Relaxed structures: AlAs0.5625Sb0.4375/In0.8125Al0.1875P on InP(001)

Each layer is strained to the substrate's lattice, and an alloy is one quasirandom cell.

A superlattice of the two layers (Al29As15In19P24Sb9), relaxed in r2SCAN:
96
Lattice="8.3226 0 0 0 8.3226 0 0 0 34.7508" pbc="T T T"
Al 0.055 0.003 0.705
Al 8.3 4.156 0.819
Al 4.095 8.3 0.782
Al 4.183 4.179 0.861
As 2.062 4.167 2.175
As 2.05 8.318 2.163
Sb 6.264 0.009 2.271
As 6.261 4.142 2.266
Al 1.999 6.239 3.537
Al 2.067 2.088 3.571
Al 6.352 6.133 3.714
Al 6.247 2.177 3.77
As 0.065 2.098 5.058
As 4.089 2.101 5.053
As 0.077 6.226 5.085
Sb 4.113 6.233 5.123
Al 0.103 0.013 6.444
Al 0.12 4.151 6.465
Al 4.045 0.137 6.559
Al 4.028 4.034 6.583
As 2.035 0.043 8
Sb 6.274 0.05 7.996
As 2.032 4.122 8.01
Sb 6.274 4.119 8.002
Al 2.066 6.233 9.334
Al 1.974 2.095 9.45
Al 6.24 6.25 9.543
Al 6.379 2.08 9.664
Sb 4.111 2.099 11.029
Sb 4.085 6.224 11.043
As 0.084 2.098 11.051
Sb 0.063 6.239 11.055
Al 0.129 0.126 12.525
Al 4.015 0.011 12.609
Al 0.039 4.049 12.572
Al 4.132 4.149 12.683
Sb 6.254 0.041 14.005
As 2.044 4.119 14.048
As 6.284 4.11 13.976
As 2.049 0.057 14.09
Al 6.359 6.124 15.401
Al 1.976 6.231 15.368
Al 2.09 2.112 15.536
Al 6.226 2.191 15.547
As 0.013 6.233 16.83
As 8.311 2.089 16.874
Sb 4.158 6.131 16.85
As 4.168 2.208 16.951
In 8.319 4.176 18.449
In 4.192 0.05 18.463
Al 4.166 4.108 18.528
In 8.289 8.306 18.458
P 2.168 4.145 19.823
P 2.087 0.009 19.897
P 6.156 4.25 19.887
P 6.23 8.225 20.003
In 2.105 2.102 21.347
In 6.223 2.11 21.341
In 2.12 6.215 21.32
Al 6.207 6.205 21.32
P 8.222 6.227 22.643
P 0.001 2.081 22.767
P 4.267 6.136 22.76
P 4.166 2.177 22.854
Al 4.181 4.176 24.173
In 8.309 4.186 24.182
In 4.18 8.298 24.183
In 8.305 8.288 24.19
P 2.191 4.175 25.528
P 6.135 4.162 25.555
P 2.094 8.311 25.652
P 6.23 8.319 25.68
In 2.125 2.122 27.091
In 6.205 2.119 27.093
In 2.125 6.202 27.089
In 6.201 6.201 27.091
P 8.315 2.094 28.526
P 0 6.223 28.499
P 4.165 6.138 28.63
P 4.178 2.183 28.658
Al 4.185 4.181 30.004
In 8.293 4.175 30.001
In 4.179 8.303 30.015
In 8.303 8.304 29.981
P 2.183 4.167 31.308
P 6.134 4.264 31.435
P 2.072 8.319 31.439
P 6.247 8.216 31.521
In 2.113 2.13 32.831
In 2.094 6.194 32.849
In 6.213 2.099 32.853
Al 6.223 6.22 32.865
P 8.227 6.201 34.236
P 0.011 2.116 34.288
P 4.252 6.221 34.279
P 4.152 2.097 34.372
